Relaxed structures: Ge/Zn0.5Cd0.5S on Ge(110)

Each layer is strained to the substrate's lattice, and an alloy is one quasirandom cell.

A superlattice of the two layers (Cd16Ge64S32Zn16), relaxed in r2SCAN:
128
Lattice="7.9903 0 0 0 11.3 0 0 0 31.7562" pbc="T T T"
Ge 1.997 4.295 0.945
Ge 1.987 10.029 1.033
Ge 5.994 10.073 1.01
Ge 0.014 0.142 1.132
Ge 3.97 0.139 1.11
Ge 5.983 4.382 1.057
Ge 0.019 5.719 1.069
Ge 3.965 5.729 1.119
Ge 0.002 1.672 3.042
Ge 3.988 1.662 3.032
Ge 0.001 7.314 2.965
Ge 3.986 7.313 3.003
Ge 5.988 8.728 3.04
Ge 1.997 3.074 3.052
Ge 5.988 3.065 3.088
Ge 1.994 8.723 3.076
Ge 3.997 0.216 5.012
Ge 7.986 0.218 5.018
Ge 1.997 4.483 5.039
Ge 3.998 5.888 5.007
Ge 7.985 5.886 4.979
Ge 5.991 4.472 5.069
Ge 1.995 10.113 5.073
Ge 5.992 10.1 5.057
Ge 0.002 1.643 7.008
Ge 3.997 1.647 6.997
Ge 1.998 3.059 7.03
Ge 0.001 7.284 6.998
Ge 3.997 7.29 7.013
Ge 5.996 3.056 7.055
Ge 1.997 8.696 7.059
Ge 5.996 8.696 7.051
Ge 0.007 0.227 9.002
Ge 3.997 0.226 8.984
Ge 2.002 4.458 9.038
Ge 0.005 5.872 9
Ge 3.998 5.871 9.006
Ge 2.002 10.114 9.05
Ge 5.997 10.12 9.035
Ge 5.997 4.461 9.052
Ge 0.007 1.63 10.999
Ge 3.999 1.621 10.979
Ge 2.006 3.039 11.038
Ge 5.995 3.035 11.043
Ge 0.005 7.298 10.987
Ge 4.002 7.284 10.998
Ge 5.995 8.702 11.028
Ge 2.007 8.7 11.053
Ge 0.005 0.235 12.997
Ge 4.002 0.231 12.979
Ge 1.997 4.49 13.022
Ge 6.004 4.478 13.027
Ge 0.002 5.893 12.978
Ge 4.004 5.895 13.002
Ge 6.002 10.113 13.033
Ge 2 10.115 13.065
Ge 1.981 2.947 14.932
Ge 6.024 2.943 14.947
Ge 6.017 8.549 14.936
Ge 3.997 1.587 14.99
Ge 1.982 8.536 14.969
Ge 0.016 1.498 15.077
Ge 0 7.107 15.087
Ge 4.004 7.149 15.094
Zn 0.027 5.544 16.934
Zn 3.974 5.54 16.886
S 6.108 9.792 16.918
Zn 0.031 11.231 16.902
Cd 3.951 11.232 16.912
S 1.999 4.139 16.974
S 5.997 4.175 16.966
S 1.877 9.682 17.035
S 0.002 1.348 18.797
Zn 6.029 2.674 18.815
S 3.877 6.822 18.846
S 3.998 1.491 18.94
Zn 1.965 2.665 18.869
Zn 1.963 8.149 18.855
Cd 6.04 8.128 18.856
S 0.13 6.698 18.988
S 6.113 4.019 20.719
S 1.99 9.552 20.717
S 5.992 9.684 20.841
Cd 0.04 11.166 20.848
S 1.864 3.879 20.889
Zn 0.039 5.329 20.887
Cd 3.944 5.32 20.878
Cd 3.946 11.15 20.856
Cd 1.954 8.19 22.85
S 3.877 1.336 22.886
Zn 1.964 2.652 22.898
Cd 6.036 2.658 22.859
S 0.002 6.573 22.87
Cd 6.042 8.186 22.865
S 0.128 1.211 22.983
S 3.997 6.71 22.981
S 1.997 4.023 24.817
S 6.111 9.807 24.806
S 5.988 4.143 24.916
Zn 0.034 5.347 24.869
Zn 3.957 5.36 24.87
S 1.861 9.665 24.912
Zn 0.032 11.141 24.873
Cd 3.945 11.122 24.913
S 0.001 1.343 26.671
Zn 1.964 2.664 26.734
Zn 6.028 2.67 26.722
S 3.87 6.821 26.685
Cd 6.038 8.139 26.715
Zn 1.956 8.166 26.71
S 3.996 1.472 26.837
S 0.13 6.689 26.799
S 6.107 4.016 28.608
S 1.99 9.546 28.569
S 1.873 3.876 28.743
Zn 0.036 5.318 28.727
Cd 3.946 5.327 28.742
S 5.988 9.678 28.7
Cd 0.037 11.134 28.715
Cd 3.944 11.123 28.765
S 0.002 6.705 30.676
S 0.108 1.283 30.843
S 3.872 1.318 30.843
Zn 1.968 2.767 30.833
Cd 6.004 2.796 30.835
S 3.993 6.82 30.82
Cd 1.951 8.392 30.833
Cd 6.04 8.374 30.872
